Relaxed structures: Im-3m Li(100) on P-421c Pd4Se(001)

5 cells of Li(100) on 2 of Pd4Se(001), with [012] along [110]; the film is strained by −4.3% and −4.3% in the plane and +9.2% along its normal. The learned potential PET-MAD placed the film on the substrate, for up to three pairs of terminations. DFT then relaxed up to 6 Å on each side of the interface, with the rest of the substrate held and the rest of the film rigid, and the same atoms of each slab alone.

The interface (Li35Pd40Se10), relaxed in r2SCAN+rVV10:
85
Lattice="5.255 5.255 0 -5.255 5.255 0 0 0 38.4" pbc="T T F"
Se -2.629 2.629 6.56
Se 2.626 2.629 6.56
Pd -3.765 4.529 7.583
Pd 1.49 4.529 7.583
Pd -1.479 5.993 7.582
Pd 3.776 5.993 7.582
Pd 1.197 1.897 8.421
Pd -1.19 3.366 8.416
Pd 1.197 7.152 8.421
Pd -1.19 8.622 8.416
Se 0 0.002 9.417
Se 0 5.257 9.417
Pd -3.296 4.01 10.301
Pd 1.959 4.01 10.301
Pd -1.959 6.507 10.299
Pd 3.296 6.507 10.299
Pd 0.676 1.411 11.345
Pd -0.677 3.844 11.347
Pd 0.676 6.666 11.345
Pd -0.677 9.099 11.347
Se -2.628 2.627 12.227
Se 2.627 2.628 12.227
Pd -3.845 4.581 13.107
Pd 1.41 4.581 13.107
Pd -1.41 5.929 13.107
Pd 3.845 5.929 13.107
Pd 1.218 1.953 14.185
Pd -1.218 3.302 14.185
Pd 1.218 7.208 14.185
Pd -1.218 8.557 14.185
Se 0.035 5.259 15.084
Se 0.018 0.023 15.173
Pd -3.321 3.949 15.844
Pd 1.989 4.054 15.945
Pd 3.306 6.559 15.878
Pd -1.988 6.411 15.983
Pd -0.656 8.732 16.812
Pd -0.76 3.951 17.028
Pd 0.697 1.652 17.066
Pd 0.747 6.406 17.227
Se 2.672 7.763 18.028
Pd -3.155 4.924 18.346
Pd 3.829 5.482 18.346
Se -2.199 7.366 18.387
Pd 1.52 3.981 18.725
Pd 0.029 8.544 19.392
Pd -0.777 5.476 19.51
Pd -0.629 2.619 19.593
Li 0.424 0.449 19.908
Pd 1.739 6.439 20.029
Li -2.761 3.621 20.456
Li 3.325 4.441 20.544
Pd -3.12 7.174 20.797
Li 0.718 4.245 21.127
Li -0.409 7.178 21.316
Li -0.37 2.018 22.099
Li -1.792 5.314 22.161
Li 0.531 9.593 22.264
Li 2.051 6.493 22.472
Li 2.705 3.167 22.863
Li -3.63 6.325 24.193
Li 0.495 4.347 24.301
Li -2.486 3.283 24.39
Li -0.32 7.414 24.393
Li 3.837 5.333 24.482
Li -0.412 2.185 26.198
Li 2.741 3.236 26.198
Li -1.463 5.338 26.198
Li 1.69 6.389 26.198
Li 0.639 9.542 26.198
Li -2.512 3.234 28.049
Li 0.641 4.285 28.049
Li 3.794 5.336 28.049
Li -3.563 6.387 28.049
Li -0.41 7.438 28.049
Li -0.407 2.184 29.921
Li 2.746 3.235 29.921
Li -1.458 5.337 29.921
Li 1.695 6.388 29.921
Li 0.644 9.541 29.921
Li -2.509 3.235 31.9
Li 0.644 4.286 31.9
Li 3.797 5.337 31.9
Li -3.56 6.388 31.9
Li -0.407 7.439 31.9

The strained slab of Im-3m Li(100) alone (Li35), relaxed in r2SCAN+rVV10:
35
Lattice="5.255 5.255 0 -5.255 5.255 0 0 0 25.6" pbc="T T F"
Li 0.63 4.314 6.947
Li -0.42 7.471 6.95
Li -2.522 3.263 6.956
Li 3.783 5.368 6.953
Li -3.573 6.414 6.95
Li -0.417 2.212 9.011
Li 2.732 3.261 9.009
Li -1.468 5.365 9.01
Li 1.68 6.412 9.011
Li 0.631 9.568 9.011
Li -2.521 3.259 10.978
Li 0.632 4.309 10.982
Li 3.786 5.361 10.979
Li -3.57 6.411 10.98
Li -0.419 7.464 10.981
Li -0.417 2.205 12.788
Li 2.736 3.256 12.788
Li -1.468 5.358 12.788
Li 1.685 6.409 12.788
Li 0.634 9.562 12.788
Li -2.518 3.255 14.639
Li 0.635 4.306 14.639
Li 3.788 5.357 14.639
Li -3.569 6.408 14.639
Li -0.416 7.459 14.639
Li -0.412 2.205 16.511
Li 2.741 3.256 16.511
Li -1.463 5.358 16.511
Li 1.69 6.409 16.511
Li 0.639 9.562 16.511
Li -2.514 3.255 18.49
Li 0.639 4.306 18.49
Li 3.792 5.357 18.49
Li -3.565 6.408 18.49
Li -0.412 7.459 18.49

The interface (Li35Pd40Se10), relaxed in r2SCAN+rVV10:
85
Lattice="5.255 5.255 0 -5.255 5.255 0 0 0 38.4" pbc="T T F"
Pd 1.288 2.043 6.854
Pd -1.264 3.22 6.867
Pd 1.288 7.298 6.854
Pd -1.264 8.475 6.867
Se 0.007 0.009 7.18
Se 0.007 5.264 7.18
Pd -3.423 4.169 8.371
Pd 1.832 4.169 8.371
Pd -1.829 6.341 8.367
Pd 3.426 6.341 8.367
Pd 0.707 1.38 9.438
Pd -0.705 3.876 9.449
Pd 0.707 6.635 9.438
Pd -0.705 9.131 9.449
Se -2.627 7.881 10.239
Se 2.628 7.881 10.239
Pd -3.833 4.564 11.2
Pd 1.421 4.564 11.2
Pd -1.413 5.952 11.199
Pd 3.842 5.952 11.199
Pd 1.218 1.953 12.239
Pd -1.218 3.302 12.239
Pd 1.218 7.208 12.239
Pd -1.218 8.557 12.239
Se 0 0 13.119
Se 0 5.255 13.119
Pd -3.302 4.037 13.999
Pd 1.953 4.037 13.999
Pd -1.953 6.473 13.999
Pd 3.302 6.473 13.999
Pd 0.659 1.384 15.037
Pd -0.676 9.066 15.02
Pd -0.661 3.845 15.1
Pd 0.712 6.611 15.089
Se -2.643 2.644 15.966
Se 2.559 2.643 15.975
Pd 3.776 5.949 16.76
Pd -1.367 6.013 16.773
Pd -3.877 4.551 16.865
Pd 1.345 4.496 17.017
Pd -1.166 8.675 17.741
Pd 0.92 1.893 17.78
Pd -1.403 3.509 17.939
Pd 1.245 7.136 17.932
Se -5.05 5.073 19.066
Se -0.052 5.278 19.059
Pd -2.321 6.346 19.382
Pd 3.551 6.532 19.541
Pd 2.396 3.783 19.872
Li -0.383 7.85 19.87
Li 0.177 2.839 19.955
Pd -3.255 3.498 20.091
Li 1.493 6.161 20.684
Li -1.361 4.841 21.178
Li -4.085 5.845 21.204
Li 4.035 4.847 21.429
Li -2.114 7.362 21.791
Li -1.68 2.347 21.887
Li 1.469 4.109 22.34
Li 0.869 8.109 22.379
Li -3.191 4.64 23.89
Li 0.558 2.115 24.032
Li -0.364 5.606 24.026
Li 2.744 6.378 24.191
Li -1.398 8.68 24.238
Li -1.401 3.365 25.925
Li 1.752 4.416 25.925
Li 4.905 5.467 25.925
Li -2.452 6.518 25.925
Li 0.701 7.569 25.925
Li 0.703 2.312 27.776
Li -3.501 4.414 27.776
Li -0.348 5.465 27.776
Li 2.805 6.516 27.776
Li -1.399 8.618 27.776
Li -1.396 3.364 29.648
Li 1.757 4.415 29.648
Li 4.91 5.466 29.648
Li -2.447 6.517 29.648
Li 0.706 7.568 29.648
Li 0.706 2.312 31.627
Li -3.498 4.414 31.627
Li -0.345 5.465 31.627
Li 2.808 6.516 31.627
Li -1.396 8.618 31.627
